Relaxed structures: In0.0625Al0.875Ga0.0625N/Al0.3125Ga0.6875N on AlN(0001)

Each layer is strained to the substrate's lattice, and an alloy is one quasirandom cell.

A superlattice of the two layers (Al29Ga17In2N48), relaxed in r2SCAN:
96
Lattice="6.204 0 0 -3.102 5.3728 0 0 0 30.6951" pbc="T T T"
N 4.656 0.885 0.587
N 0.043 3.569 0.617
N 3.058 3.573 0.624
N 1.548 0.935 0.666
Al -0.025 1.8 1.223
Al 3.127 1.799 1.217
Ga -1.55 4.458 1.244
Al 1.55 4.487 1.253
N -0.124 1.863 3.093
N 3.227 1.862 3.09
N -1.55 4.34 3.167
N 1.551 4.48 3.177
In 1.552 0.912 3.841
Al 4.653 0.909 3.782
Al -0.002 3.573 3.795
Al 3.104 3.572 3.792
N 4.654 0.901 5.699
N -0.001 3.574 5.709
N 3.104 3.574 5.708
N 1.552 0.895 5.944
Al 1.552 4.478 6.315
Al -0.021 1.799 6.383
Al 3.125 1.799 6.383
Al -1.55 4.451 6.378
N 1.553 4.48 8.21
N -0.014 1.796 8.263
N 3.119 1.796 8.263
N -1.55 4.462 8.265
Al 1.553 0.898 8.839
Al 0.012 3.585 8.849
Al 4.655 0.886 8.861
Al 3.094 3.585 8.851
N 1.554 0.936 10.745
N 4.655 0.882 10.745
N 0.05 3.571 10.722
N 3.058 3.571 10.726
Al -0.012 1.802 11.34
Al 3.12 1.801 11.344
Ga -1.547 4.462 11.352
Al 1.553 4.478 11.382
N -0.117 1.866 13.21
N 3.225 1.865 13.218
N -1.546 4.342 13.279
N 1.551 4.477 13.299
Al 4.659 0.908 13.893
Al 0 3.573 13.919
Al 3.107 3.578 13.911
In 1.552 0.911 13.968
N 4.692 0.881 15.804
N 0.002 3.576 15.844
N 3.104 3.616 15.824
N 1.519 0.879 16.065
Al -0.024 1.801 16.517
Ga 3.133 1.8 16.528
Al -1.548 4.451 16.505
Al 1.551 4.482 16.455
N -0.054 1.777 18.4
N -1.553 4.458 18.384
N 1.546 4.52 18.367
N 3.142 1.773 18.468
Ga 1.536 0.889 19.047
Al 4.658 0.887 19.07
Ga 0.003 3.58 19.064
Ga 3.091 3.59 19.066
N 1.513 0.91 21.007
N 4.689 0.906 20.964
N 0.001 3.543 21.013
N 3.097 3.585 21.003
Al -0.007 1.786 21.634
Ga 3.105 1.782 21.64
Ga -1.549 4.477 21.659
Ga 1.546 4.482 21.661
N -0.003 1.792 23.528
N 3.101 1.788 23.594
N -1.55 4.475 23.603
N 1.546 4.476 23.602
Ga 1.539 0.9 24.25
Ga 4.661 0.9 24.25
Ga -0.001 3.569 24.265
Ga 3.1 3.581 24.264
N 1.513 0.881 26.206
N 4.689 0.88 26.198
N -0.001 3.577 26.231
N 3.1 3.618 26.215
Al -0.004 1.79 26.826
Ga 3.103 1.787 26.832
Al -1.551 4.479 26.813
Al 1.548 4.482 26.811
N -0.036 1.77 28.716
N -1.552 4.483 28.699
N 1.548 4.524 28.696
N 3.134 1.771 28.776
Ga 1.542 0.897 29.401
Al 4.658 0.888 29.379
Ga 0.007 3.586 29.366
Ga 3.091 3.594 29.376

A superlattice of the two layers (Al28Ga18In2N48), relaxed in r2SCAN:
96
Lattice="6.204 0 0 -3.102 5.3728 0 0 0 30.6951" pbc="T T T"
N -0.129 1.863 0.547
N 3.224 1.862 0.606
N -1.553 4.339 0.621
N 1.549 4.48 0.698
In 1.539 0.907 1.314
Al 4.657 0.911 1.269
Al -0.011 3.569 1.268
Al 3.109 3.576 1.278
N 4.658 0.903 3.179
N -0.004 3.573 3.181
N 3.108 3.577 3.187
N 1.551 0.895 3.417
Al 1.551 4.478 3.787
Al -0.019 1.801 3.86
Al 3.125 1.8 3.854
Al -1.549 4.452 3.855
N -0.013 1.797 5.737
N 3.118 1.797 5.733
N -1.549 4.463 5.738
N 1.552 4.48 5.68
Al 1.553 0.898 6.31
Al 4.654 0.886 6.331
Al 0.012 3.586 6.323
Al 3.093 3.586 6.32
N 1.553 0.935 8.214
N 4.655 0.882 8.212
N 0.049 3.572 8.195
N 3.057 3.572 8.193
Al -0.014 1.801 8.807
Al 3.12 1.802 8.807
Ga -1.55 4.462 8.822
Al 1.553 4.479 8.852
N -0.12 1.865 10.676
N 3.226 1.866 10.676
N -1.549 4.34 10.748
N 1.553 4.478 10.768
In 1.553 0.912 11.425
Al 4.655 0.91 11.361
Al 0 3.573 11.38
Al 3.105 3.573 11.382
N 4.654 0.901 13.275
N 0.003 3.575 13.292
N 3.103 3.574 13.296
N 1.553 0.898 13.524
Al -1.548 4.452 13.949
Al 1.552 4.482 13.902
Al -0.022 1.799 13.96
Al 3.128 1.798 13.964
N -0.047 1.777 15.837
N 3.151 1.774 15.846
N -1.548 4.46 15.822
N 1.55 4.519 15.805
Ga 1.55 0.895 16.468
Al 4.657 0.891 16.491
Ga 0.008 3.58 16.497
Ga 3.096 3.582 16.489
N 1.519 0.913 18.427
N 4.688 0.909 18.385
N 0.004 3.542 18.441
N 3.1 3.581 18.424
Al -0.004 1.784 19.056
Ga 3.107 1.781 19.068
Ga -1.547 4.478 19.076
Ga 1.549 4.483 19.078
N -0.003 1.789 20.949
N 3.103 1.787 21.019
N -1.549 4.475 21.02
N 1.548 4.476 21.019
Ga 1.54 0.899 21.672
Ga 4.662 0.898 21.675
Ga 0 3.569 21.68
Ga 3.101 3.581 21.683
N 1.512 0.879 23.625
N 4.689 0.878 23.621
N -0.001 3.576 23.647
N 3.099 3.618 23.635
Al -0.003 1.79 24.244
Al -1.55 4.478 24.231
Al 1.547 4.48 24.234
Ga 3.101 1.785 24.25
N -0.035 1.771 26.131
N -1.551 4.484 26.114
N 1.545 4.521 26.12
N 3.13 1.769 26.197
Ga 1.538 0.895 26.822
Al 4.66 0.889 26.792
Ga 0.003 3.583 26.79
Ga 3.093 3.594 26.788
N 4.69 0.903 28.682
N 0.008 3.55 28.736
N 3.09 3.593 28.722
N 1.513 0.914 28.784
Al -0.026 1.799 29.367
Ga 3.125 1.796 29.367
Ga -1.55 4.459 29.388
Ga 1.547 4.487 29.411
